Relaxed structures from a DFT study of randomly placed Cl atoms on Ru sites in RuAl (Pm-3m); 2.8 per 100 lattice sites, or 6% of the Ru sites

They can include metastable forms, forms that only their symmetry keeps from distorting, and reference structures, such as a clean host or a free molecule. Many lattices were held, and may come from another functional. Learned potentials proposed many of the starting structures, and made any amorphous part.

A periodic cell (106 Al, 6 Cl and 100 Ru atoms), relaxed in PBEsol with the lattice free:
212
Lattice="0.0057 -11.9747 5.9828 2.9876 -5.9906 -11.9691 14.9669 2.9916 3.0013" pbc="T T T"
Al 4.557 -7.387 -10.562
Ru 5.992 -8.994 -9.008
Ru 2.946 -5.979 -8.994
Ru 5.944 -6.014 -8.962
Ru 11.893 -5.983 -8.944
Cl 9.335 -5.639 -8.69
Al 7.602 -10.542 -7.681
Al 4.426 -13.499 -7.562
Al 4.424 -10.483 -7.561
Al 16.31 -4.325 -7.631
Al 4.484 -7.474 -7.473
Al 7.482 -7.461 -7.534
Al 13.451 -7.527 -7.487
Al 4.474 -4.493 -7.47
Al 13.484 -4.503 -7.477
Al 10.534 -7.644 -7.376
Al 7.342 -4.418 -7.392
Al 10.718 -4.357 -7.269
Cl 17.567 -5.976 -6.363
Ru 2.986 -14.937 -5.998
Ru 5.972 -14.892 -5.968
Ru 3.004 -11.965 -5.999
Ru 8.899 -12.024 -5.961
Ru 11.917 -11.995 -5.999
Ru 2.982 -8.998 -5.971
Ru 8.893 -9.017 -5.975
Ru 14.948 -9.019 -5.987
Ru 3.009 -6.011 -5.977
Ru 6.001 -5.97 -5.974
Ru 9.016 -5.974 -6.031
Ru 12.008 -6.041 -5.987
Ru 15.045 -6.003 -6.007
Ru 2.947 -3.037 -5.994
Ru 9.024 -3.045 -5.991
Ru 14.969 -2.99 -5.987
Ru 11.97 -9.045 -5.95
Ru 5.957 -2.975 -5.919
Ru 12.099 -2.956 -5.897
Cl 6.307 -12.118 -5.589
Cl 6.341 -9.152 -5.589
Al 13.421 -1.358 -4.557
Al 4.482 -16.451 -4.507
Al 7.421 -16.454 -4.526
Al 10.478 -13.51 -4.494
Al 13.454 -13.416 -4.51
Al 10.466 -10.513 -4.479
Al 13.459 -10.519 -4.493
Al 16.449 -10.487 -4.494
Al 10.494 -7.49 -4.5
Al 13.498 -7.515 -4.497
Al 13.493 -4.589 -4.529
Al 4.463 -4.48 -4.459
Al 7.528 -4.479 -4.471
Al 10.549 -4.479 -4.463
Al 10.501 -1.522 -4.476
Al 16.464 -1.497 -4.494
Al 4.357 -13.558 -4.378
Al 16.387 -7.605 -4.416
Al 4.416 -7.418 -4.412
Al 7.624 -7.335 -4.398
Al 1.616 -4.388 -4.365
Al 16.377 -4.401 -4.38
Al 7.662 -13.674 -4.299
Al 4.292 -10.523 -4.34
Al 7.759 -10.548 -4.208
Ru 14.906 -14.902 -3.061
Ru 6.015 -9.013 -3.082
Ru 2.95 -15.014 -2.964
Ru 5.976 -14.994 -2.995
Ru 11.992 -14.969 -2.998
Ru 17.954 -14.946 -2.981
Ru 6.014 -12.016 -2.994
Ru 11.963 -11.989 -2.989
Ru 14.962 -11.966 -3.002
Ru 2.968 -8.981 -2.952
Ru 11.991 -9.002 -3.005
Ru 14.926 -9.04 -2.963
Ru 9.046 -8.942 -2.954
Ru 2.966 -5.967 -2.962
Ru 6.001 -5.979 -3.032
Ru 12.031 -5.999 -3.002
Ru 15.005 -6.031 -2.973
Ru 9.056 -5.945 -2.978
Ru 5.996 -2.983 -2.999
Ru 9.038 -2.989 -2.97
Ru 9.071 -15.126 -2.906
Ru 9.051 -12.098 -2.909
Ru 2.95 -12.034 -2.934
Ru 12.074 -2.966 -2.936
Ru 3.027 -2.929 -2.924
Cl 14.588 -2.68 -2.58
Al 4.539 -7.486 -1.55
Al 4.488 -13.506 -1.477
Al 7.479 -13.525 -1.456
Al 16.446 -13.45 -1.526
Al 13.473 -13.437 -1.502
Al 1.453 -10.516 -1.492
Al 4.492 -10.501 -1.516
Al 7.516 -10.496 -1.497
Al 10.501 -10.485 -1.5
Al 13.458 -10.502 -1.484
Al 16.455 -10.494 -1.482
Al 1.424 -7.452 -1.54
Al 7.477 -7.466 -1.543
Al 10.55 -7.451 -1.519
Al 13.467 -7.513 -1.479
Al 16.45 -7.546 -1.453
Al 1.48 -4.467 -1.479
Al 4.508 -4.477 -1.49
Al 7.492 -4.483 -1.51
Al 10.529 -4.497 -1.494
Al 7.519 -1.552 -1.474
Al 1.48 -1.481 -1.455
Al 10.48 -1.491 -1.474
Al 10.547 -13.52 -1.44
Al 13.389 -4.646 -1.387
Al 16.503 -4.527 -1.426
Al 4.486 -1.499 -1.44
Al 13.268 -1.279 -1.275
Ru 5.993 -8.999 -0.071
Ru 2.934 -8.927 -0.105
Ru 9.049 -8.92 -0.083
Ru 3.023 -6.022 -0.073
Ru 14.912 -2.952 -0.054
Ru 2.973 -11.998 0.006
Ru 5.992 -11.958 0.016
Ru 9.006 -12.008 0.01
Ru 14.973 -11.983 0.008
Ru 11.952 -11.946 -0.007
Ru 11.977 -8.985 0.011
Ru 14.945 -9.018 0.011
Ru 6 -6.002 -0.039
Ru 8.986 -6.001 -0.038
Ru 14.966 -6.011 -0.008
Ru 2.982 -2.992 0.024
Ru 5.991 -2.977 0
Ru 9.01 -3.03 -0.014
Ru 11.957 -3.011 0.027
Ru 6.004 0.026 -0.029
Ru 8.958 -0.011 -0.018
Ru 3.017 0.053 -0.038
Ru 11.95 -6.031 0.059
Ru 14.958 0.017 0.063
Ru 11.882 0.084 0.09
Al 7.674 -10.351 1.315
Al 4.311 -10.348 1.326
Al 7.596 -13.579 1.443
Al 4.394 -13.544 1.434
Al 4.491 -7.507 1.443
Al 7.502 -7.511 1.438
Al 1.572 -4.597 1.396
Al 4.515 -4.533 1.446
Al 7.525 -1.557 1.418
Al 1.478 -13.494 1.505
Al 1.471 -10.458 1.457
Al 10.481 -10.453 1.482
Al 13.467 -10.492 1.514
Al 16.42 -10.52 1.538
Al 1.486 -7.485 1.452
Al 10.463 -7.5 1.516
Al 13.485 -7.509 1.508
Al 7.481 -4.513 1.463
Al 10.423 -4.538 1.49
Al 13.48 -4.507 1.486
Al 4.485 -1.47 1.45
Al 10.422 -1.5 1.513
Al 13.431 -1.483 1.52
Al 10.418 1.513 1.521
Al 13.469 1.524 1.519
Cl 6.031 -11.618 2.573
Ru 6.013 -9.093 2.889
Ru 6.018 -6.079 2.932
Ru 11.89 -3.067 2.932
Ru 2.952 -11.961 2.973
Ru 9.001 -11.968 2.975
Ru 11.949 -11.962 3.001
Ru 2.975 -8.978 2.962
Ru 8.979 -8.992 2.992
Ru 11.977 -8.982 2.999
Ru 14.945 -9.021 3.014
Ru 2.982 -5.981 2.98
Ru 8.955 -6.017 2.985
Ru 11.967 -5.995 2.979
Ru 14.95 -6.003 2.982
Ru 5.992 -2.993 2.962
Ru 8.938 -3.02 2.988
Ru 14.949 -2.992 2.962
Ru 11.919 -0.003 2.993
Ru 14.926 -12.027 3.068
Ru 14.919 0.003 3.077
Al 4.576 -7.587 4.338
Al 13.308 -1.676 4.34
Al 13.445 -4.503 4.448
Al 10.477 -10.455 4.492
Al 13.454 -10.462 4.534
Al 1.485 -10.426 4.49
Al 4.41 -10.401 4.524
Al 7.571 -10.414 4.548
Al 7.457 -7.513 4.476
Al 10.491 -7.463 4.47
Al 13.467 -7.498 4.487
Al 7.446 -4.531 4.49
Al 10.44 -4.52 4.487
Ru 14.939 -5.983 5.949
Ru 14.937 -3.015 5.938
Ru 5.971 -9.017 5.967
Ru 11.971 -8.964 6.002
Ru 14.983 -8.958 5.997
Ru 9.034 -8.917 5.965
Ru 11.971 -5.988 5.967
Al 7.593 -10.392 7.342
Al 13.486 -7.458 7.472

A periodic cell (106 Al, 6 Cl and 100 Ru atoms), relaxed in PBEsol with the lattice free:
212
Lattice="-2.9939 5.9795 -11.9716 2.9842 -11.9685 -5.9883 -14.9756 -3.0032 -0.0053" pbc="T T T"
Al -10.607 -7.349 -16.605
Al -13.464 -7.476 -16.485
Al -4.509 -7.504 -16.477
Al -7.451 -7.444 -16.529
Al -7.495 -4.469 -16.495
Al -4.583 -4.465 -16.431
Al -1.377 -4.397 -16.371
Cl -9.376 -9.251 -15.365
Ru -11.912 -9.017 -15.011
Ru -14.924 -5.958 -14.961
Ru -11.964 -5.987 -14.991
Ru -6.027 -6.027 -15.012
Ru -2.951 -5.962 -15.025
Ru 0.06 -5.969 -15.013
Ru -9.031 -5.941 -15.026
Ru -14.982 -3.032 -14.982
Ru -11.977 -3.008 -14.996
Ru -9.002 -3.011 -14.988
Ru -6.009 -2.996 -14.983
Ru -3.01 -3.04 -14.999
Al -4.446 -7.383 -13.66
Al -7.577 -7.455 -13.579
Al -1.417 -7.409 -13.583
Al -13.497 -10.459 -13.461
Al -13.458 -7.503 -13.496
Al -13.447 -4.487 -13.487
Al -10.506 -4.492 -13.467
Al -7.48 -4.527 -13.494
Al -4.532 -4.535 -13.514
Al -1.45 -4.482 -13.498
Al -16.519 -1.557 -13.525
Al -4.482 -1.552 -13.478
Al -1.533 -1.551 -13.496
Al -13.468 -1.533 -13.502
Al -10.511 -1.535 -13.492
Al -7.467 -1.531 -13.499
Al -7.502 1.455 -13.476
Al -4.452 1.463 -13.509
Al -10.6 -10.569 -13.362
Al -10.537 -7.415 -13.445
Ru -15.054 -0.105 -12.071
Ru -9.024 -8.975 -11.978
Ru -11.962 -8.95 -11.983
Ru -5.965 -6.088 -11.987
Ru -14.954 -5.974 -11.993
Ru -12.009 -5.99 -11.986
Ru -8.989 -6.015 -12.008
Ru -2.977 -5.998 -11.982
Ru -0.005 -5.966 -11.982
Ru -6.002 -3.053 -11.992
Ru -3.033 -3.091 -12.014
Ru -14.999 -3.03 -12.024
Ru -11.995 -3.006 -11.967
Ru -8.982 -3.011 -12.002
Ru -8.965 -0.086 -12.021
Ru -11.999 -0.003 -12.01
Ru -5.93 0 -12.037
Ru -2.979 -0.042 -11.991
Ru -5.964 2.934 -11.973
Ru -15.021 2.979 -11.992
Ru -3.02 2.981 -11.996
Ru -0.09 -8.935 -11.916
Ru -12.026 2.936 -11.899
Ru -8.981 2.954 -11.931
Cl -2.855 -8.908 -11.584
Cl -5.864 -8.66 -11.602
Al -13.686 1.287 -10.68
Al -7.459 -4.566 -10.569
Al -1.6 -1.627 -10.621
Al -10.56 -1.476 -10.563
Al -7.355 -1.425 -10.634
Al -10.353 1.347 -10.558
Al -13.497 -10.418 -10.48
Al -10.505 -10.448 -10.478
Al -13.489 -7.457 -10.474
Al -10.514 -7.432 -10.461
Al -13.444 -4.51 -10.524
Al -10.513 -4.511 -10.523
Al -4.526 -4.484 -10.456
Al -1.474 -4.456 -10.467
Al -13.502 -1.509 -10.535
Al -4.482 -1.533 -10.512
Al -7.464 1.411 -10.496
Al -4.44 1.447 -10.468
Al -16.494 1.464 -10.52
Al -1.555 1.521 -10.547
Al -7.563 -10.563 -10.374
Al -7.639 -7.355 -10.373
Al -4.428 4.423 -10.43
Al -4.527 -10.697 -10.295
Al -1.369 -7.279 -10.331
Al -4.458 -7.204 -10.268
Ru -11.939 -11.91 -9.053
Ru -5.996 -8.949 -9.062
Ru -3.018 -8.935 -9.086
Ru -9.032 -11.998 -8.951
Ru -8.997 -8.964 -9.013
Ru -11.996 -8.95 -8.982
Ru -0.004 -8.947 -8.98
Ru -11.989 -5.932 -8.985
Ru -11.997 -2.952 -8.979
Ru -6.051 -2.972 -8.959
Ru -3.031 -2.994 -8.974
Ru -8.966 -0.126 -8.972
Ru -2.901 -0.063 -8.956
Ru -14.997 -0.022 -8.978
Ru -12.03 0.014 -9.03
Ru -5.926 -0.041 -9
Ru -8.969 2.924 -8.976
Ru -5.988 2.973 -8.997
Ru -2.965 2.967 -8.978
Ru -6.048 -12.02 -8.932
Ru -9.025 -5.917 -8.931
Ru -6.063 -5.942 -8.945
Ru -2.955 -5.914 -8.922
Ru 0.043 -5.875 -8.913
Ru -0.038 -2.904 -8.939
Cl -8.675 -2.65 -8.772
Cl -15.313 -3.336 -8.661
Al -1.629 -10.347 -7.581
Al 1.678 -10.307 -7.649
Al -7.46 1.377 -7.59
Al -4.418 1.429 -7.571
Al -10.519 -13.485 -7.516
Al -13.462 -10.464 -7.497
Al -7.496 -10.451 -7.505
Al -10.509 -10.43 -7.514
Al -4.531 -10.445 -7.516
Al -13.455 -7.452 -7.462
Al -10.506 -7.477 -7.498
Al -7.505 -7.482 -7.479
Al -4.502 -7.473 -7.495
Al -1.494 -7.472 -7.479
Al -4.53 -4.484 -7.468
Al -10.461 1.432 -7.489
Al -13.362 -4.575 -7.382
Al -10.558 -4.518 -7.417
Al -1.498 -4.463 -7.426
Al -4.487 -1.508 -7.443
Al -13.449 -1.426 -7.414
Al -10.62 -1.398 -7.409
Al -1.619 1.613 -7.357
Al -7.416 -4.564 -7.342
Al -1.69 -1.685 -7.273
Al -7.297 -1.355 -7.302
Cl 0.227 -11.675 -6.346
Ru -9.038 -11.931 -6.063
Ru -11.972 -11.966 -5.997
Ru -5.991 -11.973 -5.996
Ru -3.014 -11.962 -6.037
Ru 2.946 -11.953 -6.025
Ru -11.982 -8.982 -5.985
Ru -9.003 -8.969 -6.023
Ru -6.005 -8.966 -6.027
Ru -3.007 -8.985 -6.027
Ru 0.021 -9.035 -6.021
Ru -9.01 -5.98 -5.994
Ru -3.011 -5.995 -5.983
Ru 0.001 -6.021 -5.99
Ru -15.014 -3.032 -6.042
Ru -11.983 -2.983 -6.005
Ru -8.977 -2.956 -6.006
Ru 0.01 -2.998 -5.964
Ru -15.044 -0.022 -5.961
Ru -8.977 -0.015 -5.967
Ru -11.988 0.074 -5.956
Ru -11.964 -6.034 -5.925
Ru -5.97 -6.02 -5.95
Ru -3.076 -3.075 -5.887
Ru -5.987 -2.998 -5.94
Ru -3.01 0.004 -5.936
Ru -5.94 0.087 -5.909
Al -7.516 -10.448 -4.556
Al -10.473 -10.465 -4.511
Al -13.484 -7.545 -4.502
Al -10.467 -7.511 -4.481
Al -7.505 -7.496 -4.509
Al -4.5 -7.515 -4.493
Al -1.5 -7.517 -4.526
Al 1.494 -7.501 -4.5
Al -13.469 -4.484 -4.508
Al -10.479 -4.477 -4.492
Al -7.507 -4.508 -4.486
Al -1.49 -4.529 -4.491
Al -13.486 -1.512 -4.524
Al -10.51 -1.507 -4.472
Al -1.519 -1.519 -4.468
Al -1.505 1.488 -4.469
Al -4.52 -4.544 -4.433
Al -7.481 -1.514 -4.435
Al -4.482 -1.506 -4.423
Al -4.36 1.365 -4.32
Ru 0.037 -3.036 -3.051
Ru -11.989 -6.009 -3.015
Ru -8.995 -5.996 -2.998
Ru -6.012 -6.027 -2.992
Ru -2.981 -6.027 -3.001
Ru -0.012 -6.034 -3.021
Ru -14.975 -3.018 -3.036
Ru -11.993 -3.001 -3.005
Ru -9 -3.017 -2.98
Ru -6.015 -3.044 -2.987
Ru -2.991 -3.031 -2.967
Ru -5.962 -0.051 -2.912
Ru -2.944 -0.018 -2.847
Al -1.388 -1.641 -1.593
Al -13.499 -4.504 -1.531
Al -10.516 -4.499 -1.52
Al -7.492 -4.499 -1.491
Al -7.513 -1.568 -1.473
Al -4.547 -1.638 -1.51
Al -10.498 -1.536 -1.479

A periodic cell (106 Al, 6 Cl and 100 Ru atoms), relaxed in PBEsol with the lattice free:
212
Lattice="-0.0026 -5.9784 11.9653 -8.9843 8.9787 5.9902 -11.9771 -8.9776 -2.9938" pbc="T T T"
Al -13.487 -7.491 -1.485
Al -10.533 -7.574 -1.415
Ru -8.984 -5.949 -0.086
Ru -11.973 -8.965 -0.001
Ru -14.989 -5.965 -0.02
Ru -11.983 -5.982 -0.018
Ru -8.972 -2.979 -0.003
Ru -5.924 -2.939 0.067
Al -10.498 -7.488 1.482
Al -13.469 -7.445 1.462
Al -16.478 -4.461 1.479
Al -13.535 -4.479 1.469
Al -10.467 -4.474 1.463
Al -7.481 -4.465 1.461
Al -4.442 -4.463 1.479
Al -13.517 -1.476 1.548
Al -10.47 -1.462 1.505
Al -7.493 -1.486 1.503
Al -1.494 -1.472 1.52
Al -4.477 1.519 1.507
Al -16.401 -1.556 1.556
Al -4.453 -1.485 1.55
Ru -8.948 -6.027 2.874
Ru -5.946 -5.96 2.851
Ru -12.013 -5.894 2.932
Ru -12.043 -8.965 3.005
Ru -8.969 -8.956 3.04
Ru -15.018 -6.021 2.959
Ru -17.965 -2.973 3
Ru -14.969 -3.021 3.021
Ru -11.981 -2.995 2.995
Ru -8.995 -2.979 2.974
Ru -6.003 -2.988 2.992
Ru -20.915 0.012 3.004
Ru -17.962 -0.026 3.025
Ru -15.022 0.041 2.976
Ru -11.984 -0.006 3.01
Ru -8.961 0.046 2.968
Ru -6.02 0.033 2.965
Ru -3.019 0.014 3.033
Ru -9.011 3.001 2.989
Ru -6.019 3.051 2.981
Ru -2.962 -3.015 3.075
Al -10.613 -7.375 4.335
Al -7.301 -7.305 4.289
Al -10.333 -4.624 4.303
Al -10.61 -10.494 4.418
Al -13.437 -7.384 4.416
Al -13.592 -4.571 4.437
Al -4.629 -4.57 4.397
Al -7.504 -4.521 4.426
Al -13.534 -1.465 4.448
Al -4.591 -1.461 4.434
Al -10.394 -1.406 4.394
Al -1.435 -1.36 4.395
Al -4.565 1.542 4.443
Al -16.496 -4.501 4.495
Al -19.475 -1.526 4.527
Al -16.448 -1.523 4.524
Al -7.51 -1.486 4.477
Al -13.46 1.458 4.508
Al -10.477 1.507 4.474
Al -7.484 1.51 4.49
Al -13.425 4.524 4.537
Al -10.508 4.477 4.5
Al -7.519 4.515 4.487
Al -13.49 -10.403 4.554
Al -16.388 1.415 4.578
Cl -8.714 -8.624 5.607
Cl -2.663 -3.308 5.623
Ru -8.967 -6.088 5.942
Ru -0.147 -3 5.924
Ru -11.985 -11.93 5.999
Ru -12.003 -8.864 5.971
Ru -15.011 -6.055 6.014
Ru -5.996 -5.979 5.992
Ru -11.944 -5.922 5.976
Cl -11.535 -3.31 5.96
Ru -9.049 -3.075 5.98
Ru -17.976 -3.004 6.02
Ru -14.973 -3.048 6.002
Ru -6.091 -3.033 5.961
Ru -14.935 -0.057 6.01
Ru -17.969 -0.012 6.005
Ru -11.947 -0.018 5.974
Ru -8.988 -0.011 5.974
Ru -5.965 -0.023 5.98
Ru -3.032 0.044 5.952
Ru -14.937 2.986 5.963
Ru -11.957 2.977 5.985
Ru -8.984 2.993 5.984
Ru -6.04 3.056 5.951
Ru -9.035 5.942 6.037
Ru -11.946 5.994 6.042
Cl -15.313 -8.633 6.303
Al -10.542 -10.378 7.366
Al -4.536 -1.572 7.419
Al -16.453 1.47 7.42
Al -7.445 1.466 7.431
Al -4.627 1.605 7.363
Al -13.396 -10.508 7.51
Al -4.474 -7.454 7.487
Al -13.549 -4.571 7.532
Al -16.516 -4.49 7.532
Al -7.498 -4.537 7.519
Al -4.55 -4.535 7.531
Al -19.474 -1.481 7.504
Al -16.488 -1.509 7.495
Al -13.477 -1.479 7.499
Al -7.483 -1.501 7.485
Al -13.448 1.461 7.458
Al -10.468 1.473 7.485
Al -10.481 4.453 7.502
Al -7.478 4.514 7.492
Al -13.353 -7.359 7.58
Al -10.524 -7.432 7.569
Al -7.369 -7.424 7.608
Al -10.312 -4.648 7.642
Al -1.413 -4.571 7.627
Al -10.373 -1.409 7.574
Al -16.668 -7.287 7.674
Ru -14.98 -8.976 8.856
Ru -14.922 -3.001 8.921
Ru -8.902 2.912 8.909
Ru -11.959 -11.944 9.03
Ru -11.96 -8.978 8.958
Ru -8.98 -9.046 9.024
Ru -5.972 -9.003 8.969
Ru -8.933 -6.103 9.041
Ru -14.988 -5.991 9.021
Ru -5.951 -5.983 9.045
Ru -2.97 -5.968 8.994
Ru -11.963 -5.917 9.031
Ru -18.021 -2.977 9.026
Ru -11.96 -3.011 8.983
Ru -8.978 -3.008 8.986
Ru -5.973 -3.006 8.963
Ru -2.996 -3.007 8.996
Ru -14.972 -0.007 8.973
Ru -11.972 -0.019 8.957
Ru -8.902 0.018 9.002
Ru -5.933 0.021 9.006
Ru -11.991 2.986 8.966
Ru -6.01 2.995 9.005
Ru -8.989 5.99 8.993
Ru -18.055 -5.955 9.156
Cl -9.101 -11.583 9.418
Al -10.308 4.283 10.276
Al -16.361 -7.58 10.396
Al -16.397 -4.409 10.435
Al -19.613 -4.335 10.414
Al -16.37 -1.607 10.375
Al -10.507 -1.501 10.443
Al -13.466 1.519 10.442
Al -10.489 1.488 10.442
Al -13.497 -10.426 10.481
Al -13.462 -7.496 10.456
Al -10.52 -7.471 10.516
Al -7.428 -7.494 10.524
Al -4.452 -7.48 10.489
Al -13.495 -4.457 10.5
Al -10.448 -4.498 10.509
Al -7.481 -4.492 10.484
Al -4.484 -4.493 10.519
Al -1.452 -4.508 10.5
Al -13.481 -1.494 10.475
Al -7.465 -1.524 10.469
Al -7.488 1.499 10.518
Al -7.497 4.49 10.489
Al -7.297 -10.354 10.6
Al -10.675 -10.298 10.641
Al -4.589 -1.637 10.562
Cl -18.278 -6.306 11.662
Ru -14.989 -8.948 11.944
Ru -9.068 -0.07 11.902
Ru -15.001 0.054 11.922
Ru -11.961 3.069 11.943
Ru -14.962 -5.989 11.966
Ru -11.996 -5.972 11.981
Ru -8.982 -5.975 11.983
Ru -5.974 -5.979 11.999
Ru -2.987 -5.985 12.002
Ru -17.978 -2.956 11.971
Ru -15.003 -2.985 12.002
Ru -11.98 -2.98 11.951
Ru -8.995 -2.983 11.974
Ru -6.024 -3.019 12.012
Ru -2.958 -2.982 11.955
Ru -12.015 0.049 11.951
Ru -5.994 -0.016 11.976
Ru -9.011 2.995 11.99
Ru -12.035 -8.902 12.059
Al -7.688 1.298 13.307
Al -13.461 -1.461 13.426
Al -16.476 -4.471 13.459
Al -13.468 -4.479 13.456
Al -10.513 -4.475 13.463
Al -7.505 -4.461 13.464
Al -19.492 -4.441 13.487
Al -16.389 -1.486 13.454
Al -10.532 -1.488 13.46
Al -7.528 -1.489 13.459
Al -4.486 -1.493 13.451
Al -10.513 1.491 13.457
Ru -6.031 0.059 14.943
Ru -14.899 -2.979 14.99
Ru -12.006 -2.975 14.956
Ru -11.975 0.02 14.975
Ru -9.02 -0.003 14.974
Ru -8.905 2.934 14.972
Al -10.486 1.513 16.49
Al -7.595 1.381 16.6
